Relaxed crystal structures

YVO4 (I41/a), relaxed in r2SCAN+U:
{"group": "I4_1/a", "origin": 2, "cell": {"a": 5.03, "c": 11.2}, "sites": [["V", "4a", 0, 0.25, 0.125], ["Y", "4b", 0, 0.25, 0.625], ["O", "16f", 0.145, -0.0034, 0.2055]]}

VO2F (P3121), relaxed in r2SCAN+U:
{"group": "P3_121", "cell": {"a": 5.026, "c": 12.724}, "sites": [["V", "6c", 0.3525, 0.3838, 0.2505], ["F", "3a", 0.2412, 0, "1/3"], ["F", "3b", 0.0699, 0, "5/6"], ["O", "6c", 0.6487, 0.5858, 0.3342], ["O", "6c", 0.4152, 0.6525, 0.1629]]}

Sr4HfV3O12 (Im-3m), relaxed in r2SCAN+U:
{"group": "Im-3m", "cell": {"a": 7.836}, "sites": [["Hf", "2a", 0, 0, 0], ["V", "6b", 0, 0.5, 0.5], ["Sr", "8c", 0.25, 0.25, 0.25], ["O", "12d", 0.25, 0, 0.5], ["O", "12e", 0.2593, 0, 0]]}

Sr4HfV3O12 (Pnnm), relaxed in r2SCAN+U:
{"group": "Pnnm", "cell": {"a": 7.834, "b": 7.835, "c": 7.877}, "sites": [["Sr", "8h", 0.2496, 0.2509, 0.2501], ["Hf", "2a", 0, 0, 0], ["V", "2b", 0, 0, 0.5], ["V", "2c", 0, 0.5, 0], ["V", "2d", 0, 0.5, 0.5], ["O", "4e", 0, 0, 0.2579], ["O", "4f", 0, 0.5, 0.2604], ["O", "4g", 0.025, 0.2581, 0], ["O", "4g", 0.2396, 0.5214, 0], ["O", "4g", 0.258, 0.9751, 0], ["O", "4g", 0.4797, 0.2604, 0]]}

Sr2GeVO6 (I4/mmm), relaxed in r2SCAN+U:
{"group": "I4/mmm", "cell": {"a": 5.467, "c": 7.552}, "sites": [["V", "2a", 0, 0, 0], ["Ge", "2b", 0, 0, 0.5], ["Sr", "4d", 0, 0.5, 0.25], ["O", "4e", 0, 0, 0.2452], ["O", "8h", 0.2567, 0.2567, 0]]}

Sr4TiGeV2O12 (P4/mmm), relaxed in r2SCAN+U:
{"group": "P4/mmm", "cell": {"a": 5.501, "c": 7.61}, "sites": [["Ge", "1a", 0, 0, 0], ["V", "1b", 0, 0, 0.5], ["V", "1c", 0.5, 0.5, 0], ["Ti", "1d", 0.5, 0.5, 0.5], ["Sr", "4i", 0, 0.5, 0.2479], ["O", "2g", 0, 0, 0.254], ["O", "2h", 0.5, 0.5, 0.2407], ["O", "4j", 0.243, 0.243, 0], ["O", "4k", 0.2516, 0.2516, 0.5]]}

Sr2GeVO6 (I4/mmm), relaxed in r2SCANh:
{"group": "I4/mmm", "cell": {"a": 5.446, "c": 7.527}, "sites": [["V", "2a", 0, 0, 0], ["Ge", "2b", 0, 0, 0.5], ["Sr", "4d", 0, 0.5, 0.25], ["O", "4e", 0, 0, 0.245], ["O", "8h", 0.2566, 0.2566, 0]]}
